Relaxed point defects in BaMgO2 (P3121)

Each is one defect in a periodic cell, named by the atoms that it adds and removes. Nearby atoms may have rearranged, and its site needn't be the most stable one. Unless it was free, the lattice is the bulk crystal's, which may come from another functional.

One interstitial K atom (Ba18KMg18O36, charge +1), loosely relaxed in r2SCAN:
73
Lattice="8.852 5.1107 0 0 10.2214 0 0 0 13.5059" pbc="T T T"
Ba 1.983 3.446 0
Ba 4.855 8.42 0.002
O 0.745 5.833 0.254
O 3.743 10.874 0.275
O 6.628 5.836 0.39
Mg 1.67 7.346 1.082
Mg 4.607 12.366 1.143
Mg 7.487 7.396 1.209
O 0.444 2.206 1.974
O 3.38 7.373 2.024
O 6.321 12.358 2.051
Ba 4.938 5.105 2.309
Ba 7.962 10.224 2.322
O 0.423 8.14 2.411
Ba 2.214 10.188 2.407
O 3.395 2.894 2.495
O 6.353 8.125 2.583
Mg 1.673 2.923 3.372
Mg 4.634 8.046 3.423
Mg 7.585 13.192 3.364
O 0.839 4.433 4.24
O 6.676 4.424 4.246
O 3.793 9.54 4.318
Ba 1.905 6.89 4.495
Ba 7.831 6.863 4.505
Ba 4.914 12.013 4.536
O 1.673 1.485 4.745
O 7.631 11.757 4.736
O 4.576 6.601 4.764
Mg 5.446 5.112 5.64
Mg 8.432 10.221 5.617
Mg 2.525 10.235 5.68
O 4.608 3.601 6.503
O 1.659 8.715 6.503
O 7.569 8.713 6.454
Ba 1.938 3.364 6.749
Ba 4.877 8.454 6.752
Ba 7.833 13.578 6.757
O 0.811 5.796 7.002
O 6.715 5.798 7
O 3.757 10.913 7.054
Mg 7.6 7.305 7.826
Mg 1.703 7.276 7.866
Mg 4.636 12.414 7.888
O 3.428 7.262 8.741
O 0.45 2.193 8.757
O 6.365 12.484 8.771
Ba 5.022 5.092 9.01
Ba 2.02 10.207 9.003
Ba 7.944 10.263 8.97
O 6.363 8.057 9.186
O 3.416 2.942 9.264
O 0.49 7.992 9.26
Mg 1.692 2.91 10.134
Mg 4.649 8.036 10.083
Mg 7.629 13.167 10.144
O 3.861 9.566 10.923
O 0.81 4.391 11.008
O 6.84 4.442 11.097
Ba 7.721 7.013 11.092
Ba 1.95 6.838 11.199
Ba 4.879 12.014 11.185
O 1.692 1.488 11.532
O 4.696 6.614 11.482
O 7.542 11.652 11.454
Mg 2.66 10.179 12.297
Mg 5.526 5.118 12.424
Mg 8.407 10.171 12.362
O 1.734 8.659 13.116
O 7.541 8.679 13.229
O 4.673 3.564 13.253
K 0.297 0.517 13.504
Ba 7.626 13.217 13.503

One interstitial K atom (Ba18KMg18O36, charge -1), relaxed in r2SCAN:
73
Lattice="8.852 5.1107 0 0 10.2214 0 0 0 13.5059" pbc="T T T"
O 6.886 5.904 0.026
O 4.364 3.953 0.163
O 3.746 11.065 0.159
O 0.996 5.771 0.376
Mg 1.614 7.509 0.998
Mg 7.648 7.32 1.075
Mg 4.627 12.495 1.202
O 3.406 7.612 1.748
O 0.494 2.105 1.979
O 6.412 12.426 1.967
Ba 2.966 5.098 2.225
K 5.969 5.09 2.232
Ba 2.184 10.207 2.235
Ba 7.918 10.202 2.236
O 6.413 7.981 2.496
O 0.494 8.098 2.483
O 3.409 2.588 2.71
Mg 4.627 7.915 3.257
Mg 7.649 13.09 3.387
Mg 1.618 2.688 3.463
O 1.002 4.422 4.096
O 4.357 6.224 4.276
O 3.756 9.345 4.308
O 6.884 4.283 4.439
Ba 7.802 6.784 4.562
Ba 1.818 7.108 4.643
O 7.674 11.595 4.644
Ba 5.009 11.853 4.587
O 1.544 1.354 4.835
Mg 5.349 5.023 5.475
Mg 8.542 10.143 5.554
Mg 2.537 10.171 5.677
O 7.679 8.659 6.417
O 4.721 3.49 6.482
O 1.671 8.714 6.598
Ba 2.048 3.336 6.734
O 6.385 6.061 6.769
Ba 4.993 8.421 6.774
Ba 7.796 13.651 6.84
O 0.927 5.791 6.884
O 3.796 10.895 6.973
Mg 1.77 7.22 7.902
Mg 7.666 7.189 7.854
Mg 4.716 12.32 7.898
O 0.569 2.462 8.667
O 3.52 7.325 8.718
O 6.448 12.384 8.758
Ba 5.098 5.097 8.981
Ba 1.975 10.228 8.983
Ba 8.083 10.205 8.986
O 6.447 8.038 9.214
O 3.526 2.862 9.262
O 0.573 7.756 9.322
Mg 1.778 2.987 10.075
Mg 4.715 8.09 10.074
Mg 7.666 13.214 10.118
O 3.81 9.519 11.006
O 0.941 4.407 11.1
Ba 7.802 6.766 11.125
O 6.419 4.137 11.2
Ba 2.051 6.863 11.232
Ba 4.988 12.005 11.198
O 1.671 1.474 11.368
O 4.726 6.695 11.484
O 7.674 11.744 11.549
Mg 2.537 10.238 12.292
Mg 8.545 10.271 12.421
Mg 5.362 5.167 12.488
O 1.534 8.828 13.115
Ba 1.816 3.08 13.33
O 7.674 8.811 13.317
Ba 5.009 8.566 13.381
Ba 7.797 13.622 13.411

One interstitial K atom (Ba18KMg18O36, atomic moments summing to 0.3 μB), relaxed in r2SCAN:
73
Lattice="8.852 5.1107 0 0 10.2214 0 0 0 13.5059" pbc="T T T"
K 0.294 0.513 -0.001
Ba 2.02 3.506 -0.001
Ba 4.803 8.321 0
O 0.559 5.856 0.29
O 3.711 10.825 0.31
O 6.609 5.817 0.398
Mg 1.683 7.283 1.065
Mg 7.471 7.384 1.198
Mg 4.609 12.315 1.151
O 0.413 2.204 1.998
O 6.307 12.335 2.09
O 3.316 7.512 2.154
Ba 4.885 5.136 2.277
Ba 7.915 10.214 2.332
O 0.412 8.13 2.399
Ba 2.21 10.147 2.42
O 3.393 2.891 2.486
O 6.339 8.097 2.583
Mg 1.671 2.915 3.362
Mg 7.582 13.196 3.359
Mg 4.646 8.09 3.47
O 0.865 4.446 4.233
O 6.68 4.422 4.265
O 3.848 9.601 4.368
Ba 7.834 6.836 4.481
Ba 1.897 6.924 4.484
Ba 4.918 12.047 4.523
O 1.678 1.503 4.763
O 4.58 6.628 4.791
O 7.643 11.772 4.751
Mg 5.45 5.13 5.645
Mg 8.452 10.231 5.609
Mg 2.536 10.26 5.699
O 7.591 8.709 6.414
O 4.605 3.617 6.503
O 1.666 8.727 6.495
Ba 1.941 3.368 6.753
Ba 4.897 8.487 6.752
Ba 7.849 13.6 6.753
O 0.827 5.799 7.002
O 6.723 5.809 7.01
O 3.744 10.932 7.092
Mg 7.617 7.327 7.807
Mg 1.716 7.286 7.86
Mg 4.634 12.438 7.896
O 0.462 2.203 8.743
O 3.449 7.281 8.714
O 6.373 12.505 8.754
Ba 5.044 5.102 9.022
Ba 1.999 10.201 9.024
Ba 7.974 10.279 8.983
O 6.389 8.131 9.138
O 0.487 7.995 9.24
O 3.416 2.97 9.272
Mg 4.68 8.069 10.036
Mg 1.687 2.907 10.143
Mg 7.635 13.167 10.146
O 3.842 9.539 10.923
O 0.807 4.386 11.02
O 6.835 4.426 11.106
Ba 7.684 6.99 11.086
Ba 2.004 6.801 11.229
Ba 4.888 11.968 11.178
O 4.846 6.628 11.352
O 7.528 11.63 11.413
O 1.703 1.46 11.506
Mg 2.658 10.163 12.308
Mg 5.465 5.099 12.44
Mg 8.358 10.149 12.354
O 1.73 8.634 13.108
O 4.787 3.415 13.215
O 7.519 8.627 13.196
Ba 7.621 13.205 13.503
